Relaxed structures from a DFT study of O on C's site at the stacking fault (4,1) on (0001) in SiC (P63mc); 4H polytype

They can include metastable forms, forms that only their symmetry keeps from distorting, and reference structures, such as a clean host or a free molecule. Many lattices were held, and may come from another functional. Learned potentials proposed many of the starting structures, and made any amorphous part.

A periodic cell with the fault and a point defect at one site (107 C, 1 O and 108 Si atoms), relaxed in r2SCAN:
216
Lattice="9.2277 -5.3276 0 0 10.6552 0 0 0 22.6585" pbc="T T T"
Si 4.61 -2.654 0.004
Si 7.7 -2.665 0.003
Si 6.156 -0.002 0.003
Si 7.68 2.663 0.003
Si 0.006 5.32 0.004
Si 3.076 5.333 0.003
Si 6.146 5.32 0.003
Si 9.224 5.326 0.003
Si 1.542 8.002 0.003
Si 3.076 -0.053 0.068
Si 1.492 2.691 0.067
Si 4.661 2.691 0.07
C 4.615 -2.662 1.897
C 7.691 -2.665 1.896
C 0.001 0.001 1.9
C 3.076 -0.011 1.935
C 6.151 0.001 1.9
C 1.528 2.67 1.934
C 4.624 2.67 1.936
C 7.689 2.662 1.897
C 0.002 5.328 1.897
C 3.076 5.327 1.9
C 6.15 5.328 1.897
C 1.537 7.993 1.896
Si 6.152 -3.552 2.521
Si 9.219 -3.553 2.539
Si 4.619 -0.894 2.54
Si 7.691 -0.889 2.523
Si 3.076 1.776 2.55
Si 6.16 1.774 2.54
Si 1.535 4.448 2.54
Si 4.617 4.448 2.54
Si 7.688 4.439 2.523
Si 0 7.104 2.521
Si 3.076 7.106 2.523
Si 1.533 9.761 2.539
C 6.152 -3.552 4.409
C 9.225 -3.554 4.419
C 4.618 -0.889 4.42
C 7.691 -0.889 4.409
C 3.076 1.776 4.429
C 6.155 1.773 4.42
C 1.539 4.444 4.42
C 4.613 4.444 4.42
C 7.688 4.439 4.41
C 0 7.104 4.409
C 3.076 7.106 4.41
C 1.534 9.766 4.419
Si 3.076 -1.776 5.045
Si 6.155 -1.777 5.045
Si 7.693 0.886 5.045
Si 0 3.552 5.045
Si 6.152 3.552 5.045
Si 9.225 3.551 5.045
Si 1.538 6.219 5.045
Si 4.613 6.219 5.045
Si 7.687 6.214 5.045
Si 1.536 0.887 5.051
Si 4.616 0.887 5.051
Si 3.076 3.554 5.051
C 3.076 -1.775 6.935
C 6.154 -1.777 6.935
C 1.537 0.887 6.938
C 4.615 0.887 6.938
C 7.692 0.887 6.935
C 0 3.551 6.935
C 3.076 3.553 6.938
C 6.151 3.551 6.935
C 9.226 3.551 6.935
C 1.538 6.218 6.935
C 4.614 6.218 6.935
C 7.688 6.214 6.935
Si 6.152 -3.552 7.559
Si 9.226 -3.552 7.559
Si 4.615 -0.889 7.559
Si 7.691 -0.889 7.559
Si 3.076 1.776 7.56
Si 6.153 1.775 7.559
Si 1.538 4.441 7.559
Si 4.614 4.441 7.559
Si 7.689 4.439 7.559
Si 0 7.103 7.559
Si 3.076 7.105 7.559
Si 1.537 9.766 7.559
C 6.152 -3.552 9.443
C 1.538 -0.889 9.443
C 4.614 -0.889 9.443
C 7.69 -0.889 9.443
C -0.001 1.776 9.443
C 3.076 1.776 9.443
C 6.152 1.776 9.443
C 1.538 4.44 9.443
C 4.614 4.44 9.443
C 7.689 4.439 9.443
C 0 7.103 9.443
C 3.076 7.104 9.443
Si 4.614 -2.664 10.068
Si 7.69 -2.664 10.068
Si 3.076 -0.001 10.068
Si 6.152 -0.001 10.068
Si 1.537 2.664 10.068
Si 4.614 2.664 10.068
Si 7.69 2.663 10.069
Si 0 5.327 10.069
Si 3.076 5.328 10.068
Si 6.152 5.327 10.069
Si 1.538 7.991 10.069
Si -0.001 10.655 10.068
C 4.614 -2.664 11.953
C 7.689 -2.665 11.953
C 3.076 -0.001 11.952
C 6.153 -0.001 11.952
C 1.537 2.664 11.952
C 4.614 2.664 11.953
C 7.69 2.663 11.953
C 0.001 5.328 11.953
C 3.076 5.329 11.952
C 6.151 5.327 11.953
C 9.226 5.326 11.952
C 1.537 7.991 11.953
Si 6.153 -1.777 12.578
Si 9.226 -1.776 12.576
Si 1.536 0.887 12.575
Si 4.615 0.887 12.575
Si 7.691 0.887 12.578
Si 3.076 3.553 12.575
Si 6.153 3.552 12.576
Si 9.226 3.551 12.578
Si 1.538 6.216 12.578
Si 4.614 6.217 12.578
Si 7.688 6.214 12.578
Si 3.076 8.878 12.576
C 6.153 -1.777 14.463
C 9.225 -1.775 14.459
C 1.535 0.886 14.458
C 4.617 0.886 14.458
C 7.691 0.887 14.463
C 3.076 3.555 14.458
C 6.154 3.552 14.459
C 9.226 3.55 14.463
C 1.538 6.217 14.463
C 4.614 6.217 14.463
C 7.688 6.214 14.463
C 3.076 8.877 14.459
Si 6.152 -3.552 15.096
Si 9.224 -3.55 15.087
Si 4.613 -0.892 15.087
Si 7.689 -0.888 15.096
Si 3.076 1.776 15.078
Si 6.155 1.778 15.088
Si 1.534 4.441 15.087
Si 4.617 4.441 15.087
Si 7.69 4.44 15.096
Si 0 7.103 15.096
Si 3.076 7.103 15.096
Si 1.538 9.763 15.087
C 6.152 -3.552 16.989
C 9.221 -3.547 16.975
C 4.613 -0.895 16.975
C 7.688 -0.887 16.991
C 3.076 1.776 16.962
C 6.158 1.78 16.975
C 1.531 4.443 16.975
C 4.62 4.443 16.975
C 7.691 4.44 16.991
C 0 7.104 16.989
C 3.076 7.101 16.991
C 1.539 9.76 16.975
Si 7.691 -4.438 17.618
Si 3.076 -1.776 17.615
Si 6.149 -1.776 17.618
Si 1.53 0.883 17.584
Si 4.621 0.884 17.584
Si 7.688 0.89 17.618
Si 0 3.552 17.615
Si 3.076 3.56 17.584
Si 6.152 3.552 17.615
Si 1.537 6.214 17.618
Si 4.615 6.214 17.618
Si 0.002 8.879 17.618
C 7.691 -4.437 19.516
C 3.075 -1.772 19.514
C 6.149 -1.776 19.516
C 1.519 0.877 19.459
C 4.63 0.878 19.461
C 7.688 0.89 19.516
C 0.003 3.55 19.514
C 6.148 3.55 19.514
C 3.075 3.572 19.46
C 1.536 6.213 19.516
C 4.615 6.213 19.516
C 0.002 8.879 19.516
Si 3.073 1.775 19.961
Si 6.151 -3.552 20.137
Si 1.538 -0.874 20.13
Si 4.613 -0.874 20.131
Si 7.688 -0.887 20.136
Si 0.012 1.769 20.13
Si 6.139 1.769 20.131
Si 1.55 4.433 20.131
Si 4.601 4.432 20.13
Si 7.691 4.441 20.136
Si 0 7.104 20.137
Si 3.075 7.102 20.136
C 6.152 -3.551 22.028
C 1.548 -0.859 22.029
C 4.604 -0.86 22.03
C 7.692 -0.889 22.027
C 0.029 1.77 22.029
C 6.122 1.771 22.03
C 1.557 4.418 22.03
C 4.595 4.417 22.03
C 7.687 4.438 22.028
C 0 7.104 22.028
C 3.076 7.107 22.027
O 3.079 1.777 22.51

A periodic cell with the fault and a point defect at one site (107 C, 1 O and 108 Si atoms), relaxed in r2SCAN:
216
Lattice="9.2277 -5.3276 0 0 10.6552 0 0 0 22.6585" pbc="T T T"
Si 7.661 -2.659 0.005
Si 4.57 -2.624 0.003
Si 6.125 0.009 0.001
Si 7.721 2.646 -0.001
Si 0.013 5.27 0.003
Si 3.07 5.3 0.001
Si 9.192 5.307 0.002
Si 6.153 5.364 -0.001
Si 1.528 7.964 0.005
Si 2.885 0.065 0.101
Si 1.499 2.466 0.101
C 4.575 2.642 1.818
C 7.667 -2.673 1.899
C 6.131 -0.011 1.894
C 9.212 -0.016 1.897
C 7.676 2.653 1.892
C 3.056 5.316 1.894
C 6.136 5.321 1.892
C 9.209 5.317 1.9
C 1.518 7.976 1.899
C 4.593 7.986 1.897
C 3.048 -0.031 1.964
C 1.497 2.655 1.964
Si 9.194 -3.565 2.544
Si 4.597 -0.903 2.535
Si 7.672 -0.899 2.52
Si 3.046 1.759 2.525
Si 6.129 1.763 2.498
Si 9.211 1.76 2.52
Si 1.516 4.433 2.534
Si 4.591 4.427 2.498
Si 7.672 4.429 2.52
Si 3.058 7.094 2.52
Si 6.13 7.097 2.52
Si 1.509 9.745 2.545
C 9.207 -3.564 4.424
C 4.605 -0.898 4.419
C 7.675 -0.896 4.408
C 3.07 1.772 4.413
C 6.132 1.771 4.392
C 9.212 1.767 4.408
C 1.525 4.437 4.419
C 4.6 4.425 4.391
C 7.674 4.43 4.407
C 3.061 7.095 4.408
C 6.137 7.095 4.408
C 1.517 9.755 4.424
Si 6.14 -1.785 5.043
Si 9.214 -1.782 5.042
Si 1.526 0.881 5.042
Si 4.603 0.88 5.04
Si 7.673 0.881 5.032
Si 3.064 3.546 5.04
Si 6.137 3.543 5.032
Si 9.209 3.542 5.045
Si 1.524 6.21 5.043
Si 4.6 6.205 5.032
Si 7.672 6.205 5.045
Si 3.064 8.871 5.042
C 6.145 -1.783 6.935
C 9.219 -1.78 6.934
C 1.531 0.884 6.934
C 4.607 0.883 6.932
C 7.678 0.883 6.927
C 3.068 3.548 6.932
C 6.141 3.546 6.927
C 9.216 3.546 6.936
C 1.528 6.213 6.935
C 4.604 6.208 6.927
C 7.678 6.208 6.936
C 3.067 8.874 6.934
Si 9.219 -3.557 7.555
Si 4.607 -0.893 7.555
Si 7.681 -0.892 7.555
Si 3.069 1.772 7.555
Si 6.143 1.772 7.554
Si 9.217 1.771 7.556
Si 1.53 4.436 7.555
Si 4.606 4.435 7.554
Si 7.679 4.434 7.557
Si 3.068 7.099 7.555
Si 6.142 7.097 7.556
Si 1.529 9.762 7.555
C 9.224 -3.554 9.442
C 4.61 -0.89 9.442
C 7.686 -0.89 9.442
C 3.073 1.774 9.442
C 6.149 1.774 9.442
C 9.223 1.773 9.442
C 1.535 4.437 9.442
C 4.611 4.438 9.442
C 7.685 4.437 9.444
C 3.072 7.101 9.442
C 6.146 7.101 9.442
C 1.534 9.765 9.442
Si 7.686 -2.666 10.066
Si 3.073 -0.001 10.067
Si 6.149 -0.001 10.067
Si 9.225 -0.003 10.067
Si 1.535 2.662 10.067
Si 4.611 2.662 10.067
Si 7.687 2.662 10.068
Si 3.073 5.326 10.067
Si 6.148 5.326 10.068
Si 9.224 5.326 10.068
Si 1.534 7.989 10.066
Si 4.61 7.99 10.067
C 4.614 -2.661 11.955
C 7.691 -2.664 11.954
C 0.001 0.001 11.956
C 3.077 0.001 11.955
C 6.154 0.001 11.954
C 1.539 2.664 11.955
C 4.616 2.665 11.954
C 7.692 2.664 11.955
C 0.002 5.327 11.955
C 3.078 5.329 11.954
C 6.153 5.33 11.955
C 1.539 7.993 11.954
Si 7.692 -4.438 12.581
Si 3.076 -1.774 12.579
Si 6.154 -1.775 12.578
Si 1.539 0.889 12.58
Si 4.616 0.889 12.578
Si 7.694 0.888 12.578
Si 0.001 3.551 12.579
Si 3.078 3.553 12.578
Si 6.155 3.554 12.577
Si 1.54 6.217 12.578
Si 4.616 6.219 12.578
Si 0.003 8.881 12.581
C 7.698 -4.435 14.47
C 3.078 -1.772 14.467
C 6.159 -1.773 14.464
C 1.544 0.892 14.468
C 4.621 0.89 14.465
C 7.7 0.89 14.465
C 0.004 3.552 14.467
C 3.082 3.557 14.465
C 6.161 3.557 14.461
C 1.544 6.221 14.464
C 4.621 6.223 14.465
C 0.008 8.884 14.47
Si 6.161 -3.546 15.098
Si 1.545 -0.881 15.104
Si 4.62 -0.889 15.09
Si 7.696 -0.885 15.097
Si 0.01 1.779 15.104
Si 3.083 1.78 15.092
Si 6.164 1.781 15.087
Si 1.54 4.446 15.09
Si 4.625 4.448 15.087
Si 7.698 4.445 15.098
Si 0.009 7.108 15.098
Si 3.081 7.108 15.097
C 6.167 -3.542 16.992
C 1.549 -0.875 17.003
C 4.623 -0.891 16.977
C 7.699 -0.884 16.991
C 0.017 1.779 17.003
C 3.094 1.786 16.985
C 6.174 1.784 16.974
C 1.54 4.449 16.977
C 7.702 4.447 16.991
C 4.632 4.455 16.973
C 0.016 7.111 16.992
C 3.084 7.11 16.991
Si 7.701 -4.434 17.627
Si 3.085 -1.77 17.625
Si 6.159 -1.767 17.625
Si 1.56 0.901 17.636
Si 4.645 0.884 17.58
Si 7.708 0.893 17.614
Si 0.009 3.557 17.625
Si 3.088 3.581 17.58
Si 6.163 3.558 17.61
Si 1.549 6.217 17.625
Si 4.627 6.229 17.614
Si 0.01 8.886 17.627
C 7.703 -4.433 19.52
C 3.08 -1.77 19.519
C 6.15 -1.758 19.523
C 4.666 0.883 19.451
C 7.716 0.891 19.504
C 0.007 3.552 19.519
C 3.098 3.6 19.451
C 6.163 3.558 19.504
C 1.552 6.205 19.523
C 4.629 6.237 19.504
C 0.012 8.887 19.52
C 1.596 0.921 19.568
Si 3.19 1.842 19.99
Si 6.159 -3.532 20.143
Si 4.602 -0.864 20.15
Si 7.695 -0.883 20.144
Si 6.187 1.778 20.118
Si 1.553 4.418 20.15
Si 7.697 4.444 20.143
Si 4.633 4.469 20.118
Si 0.02 7.099 20.143
Si 3.083 7.106 20.144
Si 1.549 -0.883 20.159
Si 0.01 1.783 20.159
O 3.565 2.06 21.608
C 9.161 -3.578 22.034
C 6.122 -3.514 22.029
C 7.672 -0.892 22.03
C 4.526 -0.801 22.044
C 6.211 1.775 22.01
C 1.57 4.321 22.044
C 7.671 4.429 22.029
C 4.643 4.492 22.01
C 0.018 7.059 22.029
C 3.064 7.09 22.03
C 1.482 9.722 22.034
Si 4.748 2.741 22.582

A periodic cell with the fault and a point defect at one site (107 C, 1 O and 108 Si atoms), relaxed in r2SCAN:
216
Lattice="9.2277 -5.3276 0 0 10.6552 0 0 0 22.6585" pbc="T T T"
Si 9.217 -5.303 0.001
Si 7.667 -2.661 0.01
Si 9.212 0.019 0.01
Si 7.696 2.678 0.003
Si 3.05 5.324 0.001
Si 6.14 5.321 0.004
Si 1.537 8.005 0.003
Si 4.605 7.977 0.003
Si 1.393 2.751 0.098
C 9.209 -5.309 1.896
C 7.658 -2.656 1.901
C 3.062 0.032 1.863
C 6.139 0.007 1.89
C 9.204 0.023 1.901
C 4.579 2.658 1.864
C 7.669 2.678 1.896
C 3.05 5.334 1.896
C 6.129 5.334 1.895
C 1.521 8.007 1.895
C 4.591 8.001 1.896
C 1.473 2.701 1.97
Si 9.186 -3.534 2.548
Si 1.518 -0.869 2.509
Si 4.601 -0.875 2.513
Si 7.675 -0.88 2.523
Si 3.032 1.801 2.512
Si 6.134 1.78 2.514
Si 9.208 1.792 2.524
Si 4.588 4.446 2.509
Si 1.501 4.466 2.548
Si 7.671 4.452 2.52
Si 3.056 7.113 2.52
Si 6.127 7.112 2.524
C 9.201 -3.548 4.428
C 1.526 -0.874 4.399
C 4.597 -0.876 4.401
C 7.673 -0.879 4.41
C 3.059 1.785 4.406
C 6.133 1.784 4.401
C 9.212 1.789 4.411
C 4.596 4.442 4.399
C 7.672 4.45 4.408
C 1.521 4.46 4.428
C 3.059 7.113 4.408
C 6.132 7.11 4.411
Si 3.061 -1.766 5.035
Si 6.135 -1.767 5.038
Si 9.211 -1.767 5.045
Si 1.521 0.898 5.041
Si 4.596 0.898 5.037
Si 7.674 0.898 5.038
Si 3.058 3.561 5.04
Si 6.136 3.559 5.035
Si 9.214 3.565 5.037
Si 1.522 6.231 5.049
Si 4.595 6.221 5.037
Si 7.669 6.221 5.049
C 3.065 -1.768 6.93
C 6.139 -1.769 6.932
C 9.215 -1.768 6.937
C 1.527 0.895 6.934
C 4.603 0.894 6.931
C 7.678 0.896 6.932
C 3.064 3.558 6.934
C 6.14 3.558 6.93
C 9.217 3.561 6.931
C 1.525 6.227 6.939
C 4.6 6.22 6.931
C 7.674 6.221 6.939
Si 9.216 -3.546 7.558
Si 1.528 -0.881 7.556
Si 4.603 -0.881 7.556
Si 7.678 -0.881 7.557
Si 3.065 1.782 7.557
Si 6.14 1.782 7.556
Si 9.216 1.785 7.558
Si 1.527 4.447 7.558
Si 4.602 4.445 7.556
Si 7.678 4.446 7.557
Si 3.065 7.111 7.557
Si 6.138 7.109 7.557
C 6.143 -3.547 9.445
C 9.221 -3.548 9.446
C 1.531 -0.884 9.445
C 4.606 -0.884 9.444
C 7.682 -0.883 9.445
C 3.069 1.78 9.445
C 6.144 1.781 9.444
C 9.219 1.781 9.445
C 1.531 4.444 9.446
C 4.607 4.444 9.444
C 7.682 4.443 9.445
C 3.069 7.108 9.445
Si 9.221 -5.324 10.07
Si 4.607 -2.659 10.071
Si 7.683 -2.66 10.07
Si 3.07 0.004 10.07
Si 6.145 0.004 10.07
Si 9.221 0.004 10.07
Si 1.532 2.668 10.071
Si 4.607 2.668 10.071
Si 7.683 2.668 10.071
Si 3.07 5.332 10.07
Si 6.145 5.332 10.07
Si 1.531 7.995 10.071
C 9.226 -5.327 11.959
C 4.611 -2.662 11.96
C 7.689 -2.663 11.959
C 3.074 0.001 11.959
C 6.15 0.001 11.958
C 9.226 0 11.959
C 1.536 2.665 11.96
C 4.612 2.666 11.959
C 7.687 2.665 11.96
C 3.075 5.329 11.959
C 6.15 5.33 11.959
C 1.535 7.992 11.959
Si 7.689 -4.438 12.584
Si 3.074 -1.775 12.583
Si 6.151 -1.776 12.582
Si 1.537 0.889 12.584
Si 4.613 0.889 12.582
Si 7.69 0.888 12.583
Si 0 3.552 12.585
Si 3.075 3.553 12.584
Si 6.151 3.554 12.583
Si 9.226 3.552 12.584
Si 1.537 6.215 12.584
Si 4.613 6.217 12.585
C 7.695 -4.441 14.473
C 6.158 -1.779 14.469
C 1.542 0.886 14.473
C 4.619 0.885 14.471
C 7.696 0.885 14.469
C 0.005 3.549 14.475
C 3.08 3.55 14.473
C 6.156 3.552 14.471
C 1.542 6.212 14.473
C 4.617 6.213 14.473
C 0.004 8.878 14.473
C 3.078 8.876 14.471
Si 6.157 -3.555 15.102
Si 1.543 -0.889 15.104
Si 4.619 -0.895 15.095
Si 7.695 -0.891 15.102
Si 0.006 1.773 15.106
Si 3.081 1.773 15.099
Si 6.161 1.775 15.095
Si 1.544 4.436 15.106
Si 4.617 4.436 15.104
Si 7.695 4.438 15.103
Si 0.006 7.101 15.102
Si 3.08 7.1 15.103
C 1.548 -0.89 17
C 4.626 -0.902 16.984
C 7.701 -0.895 16.995
C 0.013 1.77 17.003
C 3.091 1.767 16.995
C 6.17 1.773 16.984
C 1.549 4.432 17.003
C 4.62 4.432 17.001
C 7.699 4.436 16.996
C 0.012 7.1 16.994
C 3.084 7.098 16.996
C 6.161 7.095 16.994
Si 7.699 -4.445 17.629
Si 3.086 -1.782 17.624
Si 6.164 -1.786 17.621
Si 1.552 0.885 17.63
Si 4.641 0.872 17.596
Si 7.704 0.882 17.621
Si 0.01 3.546 17.634
Si 3.086 3.541 17.631
Si 6.163 3.546 17.624
Si 1.547 6.21 17.629
Si 4.622 6.21 17.626
Si 0.009 8.875 17.626
C 7.703 -4.444 19.52
C 3.087 -1.782 19.517
C 6.168 -1.791 19.512
C 1.567 0.89 19.545
C 4.658 0.862 19.473
C 7.71 0.881 19.513
C 0.012 3.545 19.525
C 3.088 3.524 19.546
C 6.163 3.545 19.517
C 1.548 6.207 19.52
C 4.619 6.207 19.518
C 0.01 8.878 19.518
Si 4.637 -0.906 20.133
Si 7.699 -0.893 20.147
Si 3.14 1.738 20.058
Si 6.178 1.765 20.133
Si 4.623 4.435 20.141
Si 7.7 4.44 20.147
Si 0.012 7.102 20.148
Si 3.081 7.095 20.147
Si 6.159 7.094 20.147
Si 1.546 9.761 20.141
Si 0.007 1.775 20.165
Si 1.542 4.434 20.165
O 3.514 1.518 21.8
C 9.173 -3.543 22.037
C 1.547 -0.855 22.023
C 4.628 -0.912 22.023
C 7.684 -0.885 22.03
C 6.177 1.776 22.023
C 9.224 1.803 22.031
C 4.589 4.414 22.023
C 7.684 4.447 22.031
C 1.502 4.486 22.036
C 3.067 7.105 22.031
C 6.127 7.092 22.031
Si 3.102 -0.049 22.648
Si 4.663 2.664 22.649
Si 6.158 -0.004 22.653

A periodic cell with the fault and a point defect at one site (107 C, 1 O and 108 Si atoms), relaxed in r2SCAN:
216
Lattice="9.2277 -5.3276 0 0 10.6552 0 0 0 22.6585" pbc="T T T"
Si 7.746 -2.648 0.004
Si 0.021 0.017 0.003
Si 6.13 0.017 0.003
Si 9.209 0.02 0.007
Si 7.634 2.679 0.005
Si 6.171 5.348 0.007
Si 3.076 5.367 0.004
Si 1.507 7.97 0.001
Si 4.645 7.97 0.001
Si 1.691 2.793 0.102
Si 4.463 2.795 0.103
C 3.076 0.042 1.82
C 4.616 -2.648 1.894
C 7.696 -2.645 1.898
C 0 0.022 1.896
C 6.151 0.022 1.896
C 9.224 0.023 1.901
C 7.684 2.683 1.898
C 3.076 5.347 1.902
C 6.155 5.35 1.901
C 1.535 8.007 1.894
C 1.525 2.701 1.966
C 4.627 2.702 1.966
Si 6.157 -3.532 2.522
Si 9.223 -3.531 2.536
Si 1.538 -0.864 2.501
Si 4.614 -0.864 2.501
Si 7.69 -0.869 2.522
Si 3.076 1.808 2.528
Si 6.156 1.796 2.537
Si 9.222 1.796 2.522
Si 1.533 4.473 2.546
Si 4.619 4.474 2.547
Si 7.689 4.458 2.522
Si 3.076 7.122 2.522
C 6.152 -3.536 4.41
C 9.223 -3.541 4.42
C 1.544 -0.87 4.394
C 4.608 -0.87 4.394
C 7.69 -0.873 4.409
C 3.076 1.781 4.415
C 6.156 1.786 4.421
C 1.538 4.462 4.426
C 4.614 4.462 4.426
C 7.689 4.454 4.409
C 0 7.119 4.41
C 3.076 7.12 4.409
Si 7.687 -4.427 5.045
Si 3.076 -1.76 5.034
Si 6.149 -1.76 5.034
Si 9.226 -1.763 5.044
Si 1.537 0.9 5.042
Si 4.615 0.9 5.042
Si 7.692 0.9 5.045
Si 3.076 3.564 5.044
Si 6.153 3.564 5.044
Si 1.538 6.235 5.047
Si 4.613 6.235 5.047
Si 0.002 8.895 5.034
C 7.687 -4.432 6.936
C 3.076 -1.766 6.929
C 6.15 -1.766 6.929
C 9.227 -1.768 6.936
C 1.537 0.895 6.934
C 4.615 0.895 6.934
C 7.692 0.896 6.936
C 3.075 3.558 6.936
C 6.152 3.56 6.936
C 1.538 6.227 6.937
C 4.613 6.227 6.938
C 0.001 8.89 6.929
Si 6.151 -3.542 7.558
Si 9.227 -3.545 7.557
Si 1.538 -0.88 7.556
Si 4.613 -0.88 7.556
Si 7.689 -0.88 7.557
Si 3.076 1.782 7.557
Si 6.152 1.783 7.557
Si 1.538 4.448 7.557
Si 4.614 4.448 7.557
Si 7.69 4.447 7.557
Si 0.001 7.113 7.558
Si 3.076 7.114 7.559
C 6.152 -3.548 9.444
C 1.538 -0.886 9.444
C 4.613 -0.886 9.444
C 7.689 -0.886 9.444
C 0 1.778 9.444
C 3.076 1.778 9.444
C 6.151 1.778 9.444
C 1.538 4.443 9.444
C 4.614 4.443 9.444
C 7.69 4.442 9.444
C -0.001 7.108 9.444
C 3.076 7.108 9.445
Si 4.614 -2.662 10.07
Si 7.69 -2.662 10.069
Si 0 0.001 10.069
Si 3.076 0.001 10.069
Si 6.151 0.001 10.069
Si 1.538 2.666 10.069
Si 4.613 2.666 10.069
Si 7.689 2.666 10.069
Si 0 5.33 10.068
Si 3.076 5.33 10.069
Si 6.152 5.33 10.068
Si 1.537 7.993 10.07
C 7.692 -2.667 11.957
C 3.076 -0.004 11.956
C 6.152 -0.004 11.956
C 1.538 2.661 11.957
C 4.613 2.661 11.957
C 7.688 2.661 11.957
C 0 5.325 11.956
C 3.076 5.325 11.958
C 6.151 5.325 11.956
C 1.537 7.987 11.957
C 4.615 7.987 11.957
C 0 10.651 11.956
Si 6.154 -1.781 12.58
Si 1.538 0.884 12.58
Si 4.614 0.884 12.58
Si 7.69 0.884 12.58
Si 0.001 3.55 12.581
Si 3.076 3.548 12.582
Si 6.151 3.549 12.581
Si 9.226 3.547 12.58
Si 1.538 6.211 12.583
Si 4.614 6.211 12.583
Si 7.689 6.211 12.58
Si 3.076 8.874 12.579
C 6.155 -1.787 14.467
C 1.536 0.879 14.467
C 4.615 0.878 14.467
C 7.691 0.878 14.466
C 0.002 3.546 14.469
C 3.076 3.543 14.47
C 6.15 3.546 14.469
C 9.224 3.54 14.467
C 1.538 6.205 14.472
C 4.614 6.205 14.472
C 7.688 6.206 14.466
C 3.076 8.867 14.463
Si 9.223 -3.558 15.092
Si 4.615 -0.903 15.089
Si 7.691 -0.896 15.099
Si 3.076 1.766 15.094
Si 6.156 1.769 15.092
Si 1.54 4.429 15.105
Si 4.611 4.428 15.105
Si 7.689 4.431 15.099
Si -0.001 7.091 15.1
Si 3.076 7.092 15.1
Si 6.152 7.091 15.1
Si 1.536 9.752 15.089
C 9.22 -3.559 16.979
C 4.618 -0.913 16.975
C 7.691 -0.9 16.993
C 3.076 1.753 16.987
C 6.159 1.768 16.979
C 9.226 1.757 16.993
C 1.543 4.422 17.005
C 4.608 4.422 17.005
C 7.688 4.428 16.993
C 3.076 7.087 16.993
C 6.153 7.084 16.993
C 1.534 9.742 16.975
Si 6.157 -1.796 17.616
Si 1.519 0.861 17.582
Si 4.633 0.861 17.582
Si 7.686 0.876 17.627
Si 0 3.539 17.627
Si 3.076 3.524 17.638
Si 6.151 3.539 17.627
Si 9.223 3.532 17.616
Si 1.539 6.202 17.629
Si 4.613 6.202 17.629
Si 7.694 6.203 17.627
Si 3.076 8.864 17.612
C 7.705 -4.449 19.525
C 6.163 -1.802 19.506
C 1.507 0.843 19.452
C 4.644 0.844 19.453
C 7.674 0.879 19.525
C 0.003 3.543 19.521
C 6.149 3.543 19.521
C 9.217 3.526 19.506
C 1.539 6.199 19.522
C 4.613 6.199 19.522
C 3.076 8.865 19.506
C 3.076 3.483 19.569
Si 3.076 1.642 19.991
Si 4.63 -0.921 20.12
Si 7.688 -0.897 20.145
Si 9.214 1.758 20.145
Si 7.691 4.431 20.145
Si 3.076 7.093 20.145
Si 6.165 7.086 20.146
Si 1.522 9.734 20.12
Si 0.026 1.772 20.152
Si 6.125 1.772 20.152
Si 1.536 4.425 20.161
Si 4.616 4.425 20.161
O 3.074 1.207 21.609
C 6.199 -3.547 22.031
C 4.645 -0.941 22.012
C 7.684 -0.873 22.032
C 0.119 1.806 22.046
C 6.033 1.806 22.046
C 9.18 1.78 22.031
C 1.527 4.508 22.036
C 4.625 4.509 22.036
C 7.695 4.454 22.032
C 3.076 7.123 22.031
C 1.506 9.714 22.012
Si 3.075 -0.157 22.584
